Relaxed structures: P4/nmm LaOBr(001) on Pbca PdSe2(001)

2 cells of LaOBr(001) on 1 of PdSe2(001), with [1-10] along [100]; the film is strained by +0.7% and −1.4% in the plane and +0.9% along its normal. The learned potential PET-MAD placed the film on the substrate, for up to three pairs of terminations. DFT then relaxed up to 6 Å on each side of the interface, with the rest of the substrate held and the rest of the film rigid, and the same atoms of each slab alone.

The interface (12 Br, 12 La, 12 O, 12 Pd and 24 Se atoms), relaxed in r2SCAN+rVV10:
72
Lattice="5.7768 0 0 0 5.9009 0 0 0 57.6" pbc="T T F"
Se 3.528 2.279 6.94
Se 5.144 5.23 6.941
Pd 2.916 0.036 7.726
Pd 5.754 2.988 7.73
Se 0.643 0.716 8.385
Se 2.252 3.667 8.385
Se 3.531 0.692 10.752
Se 5.135 3.641 10.753
Pd 0 0 11.457
Pd 2.888 2.95 11.457
Se 0.646 2.25 12.178
Se 2.242 5.2 12.178
Se 3.534 2.25 14.607
Se 5.131 5.2 14.607
Pd 2.888 0 15.329
Pd 0 2.95 15.329
Se 0.646 0.701 16.051
Se 2.242 3.651 16.051
Se 3.534 0.701 18.48
Se 5.131 3.651 18.48
Pd 0 0 19.201
Pd 2.888 2.95 19.201
Se 0.646 2.25 19.923
Se 2.242 5.2 19.923
Se 3.534 2.25 22.352
Se 5.131 5.2 22.352
Pd 2.888 0 23.074
Pd 0 2.95 23.074
Se 0.648 0.7 23.79
Se 2.241 3.65 23.79
Se 3.554 0.706 26.179
Se 5.13 3.657 26.181
Pd 0.024 0.013 26.862
Pd 2.884 2.962 26.862
Se 0.64 2.254 27.616
Se 2.268 5.204 27.615
Br 2.964 2.208 30.208
Br 5.741 5.157 30.209
La 0.021 2.221 31.749
La 2.908 5.172 31.75
O 1.465 0.744 32.942
O 1.465 3.695 32.943
O 4.354 0.743 32.952
O 4.353 3.694 32.952
La 2.91 2.22 34.148
La 0.021 5.17 34.148
Br 0.021 2.219 35.648
Br 2.91 5.169 35.648
Br 2.91 2.22 37.7
Br 0.021 5.17 37.7
La 0.02 2.221 39.205
La 2.909 5.171 39.205
O 1.464 0.746 40.407
O 4.352 0.745 40.406
O 1.463 3.696 40.406
O 4.353 3.696 40.407
La 2.91 2.223 41.607
La 0.021 5.173 41.607
Br 0.021 2.219 43.112
Br 2.91 5.169 43.112
Br 2.91 2.22 45.165
Br 0.021 5.17 45.165
La 0.022 2.223 46.662
La 2.911 5.173 46.662
O 1.471 0.746 47.871
O 4.359 0.749 47.869
O 1.471 3.699 47.869
O 4.359 3.696 47.871
La 2.915 2.225 49.072
La 0.026 5.176 49.072
Br 0.024 2.22 50.668
Br 2.913 5.17 50.668

The strained slab of P4/nmm LaOBr(001) alone (12 Br, 12 La and 12 O atoms), relaxed in r2SCAN+rVV10:
36
Lattice="5.7768 0 0 0 5.9009 0 0 0 33.6" pbc="T T F"
Br 2.912 2.224 6.545
Br 0.023 5.174 6.545
La 0.023 2.225 8.138
La 2.911 5.176 8.138
O 1.467 0.749 9.337
O 4.356 0.749 9.337
O 1.468 3.699 9.337
O 4.356 3.699 9.337
La 2.911 2.225 10.537
La 0.023 5.175 10.537
Br 0.022 2.222 12.042
Br 2.911 5.173 12.042
Br 2.911 2.224 14.095
Br 0.023 5.174 14.095
La 0.022 2.224 15.599
La 2.91 5.175 15.599
O 1.466 0.749 16.801
O 4.353 0.749 16.8
O 1.465 3.699 16.8
O 4.354 3.7 16.801
La 2.911 2.226 18.002
La 0.022 5.176 18.002
Br 0.022 2.222 19.507
Br 2.911 5.173 19.507
Br 2.911 2.224 21.56
Br 0.023 5.174 21.56
La 0.024 2.227 23.057
La 2.912 5.177 23.057
O 1.472 0.749 24.266
O 4.36 0.752 24.263
O 1.472 3.702 24.263
O 4.36 3.7 24.266
La 2.916 2.229 25.466
La 0.028 5.179 25.466
Br 0.026 2.223 27.063
Br 2.914 5.174 27.063
